Relaxed surfaces of Bi (R-3m)

Miller indices refer to the conventional cell with roughly a = 4.5 Å, c = 11.9 Å. A slab's termination, or an adsorbate's site, needn't be the most stable one. Unless it was free, the lattice is the bulk crystal's, which may come from another functional.

A (0001) slab (Bi8), relaxed in r2SCAN+rVV10:
8
Lattice="4.5196 0 0 -2.2598 3.9141 0 0 0 28.115" pbc="T T F"
Bi 0 0 7.158
Bi 2.26 1.305 8.768
Bi 0 2.609 11.238
Bi 0 0 12.844
Bi 2.26 1.305 15.271
Bi 0 2.609 16.877
Bi 0 0 19.347
Bi 2.26 1.305 20.957

A (02-21) slab (Bi16), relaxed in r2SCAN+rVV10:
16
Lattice="4.5196 0 0 -2.2598 8.1332 0 0 0 29.011" pbc="T T F"
Bi 0 3.608 7.327
Bi 2.26 1.742 8.074
Bi 2.26 7.057 9.118
Bi 0 5.194 9.977
Bi 2.26 2.428 11.117
Bi 0 0.454 11.816
Bi 0 5.995 13.19
Bi 2.26 4.119 13.949
Bi 0 1.503 15.062
Bi 0 7.76 15.821
Bi 2.26 5.168 17.195
Bi 0 3.194 17.894
Bi 2.26 0.427 19.034
Bi 2.26 6.698 19.893
Bi 0 3.88 20.937
Bi 2.26 2.013 21.684

A (01-15) slab (Bi16), relaxed in r2SCAN+rVV10:
16
Lattice="4.5196 0 0 2.2598 7.6595 0 0 0 29.5084" pbc="T T F"
Bi 4.52 4.78 7.43
Bi 2.26 6.651 8.162
Bi 2.26 1.539 9.307
Bi 4.52 3.385 10.146
Bi 2.26 5.89 11.243
Bi 2.26 0.148 12.033
Bi 4.52 2.571 13.394
Bi 2.26 4.446 14.133
Bi 4.52 6.826 15.375
Bi 4.52 1.042 16.114
Bi 2.26 3.465 17.475
Bi 4.52 5.382 18.266
Bi 4.52 0.227 19.363
Bi 2.26 2.074 20.202
Bi 4.52 4.621 21.346
Bi 2.26 6.492 22.079

A (01-12) slab (Bi10), relaxed in r2SCAN+rVV10:
10
Lattice="4.5196 0 0 0 4.7876 0 0 0 27.8012" pbc="T T F"
Bi 2.26 0.826 7.547
Bi 0 2.831 7.54
Bi 2.26 0.462 10.621
Bi 0 3.185 10.616
Bi 2.26 0.85 13.903
Bi 0 2.846 13.898
Bi 2.26 0.511 17.185
Bi 0 3.234 17.18
Bi 2.26 0.866 20.261
Bi 0 2.87 20.254
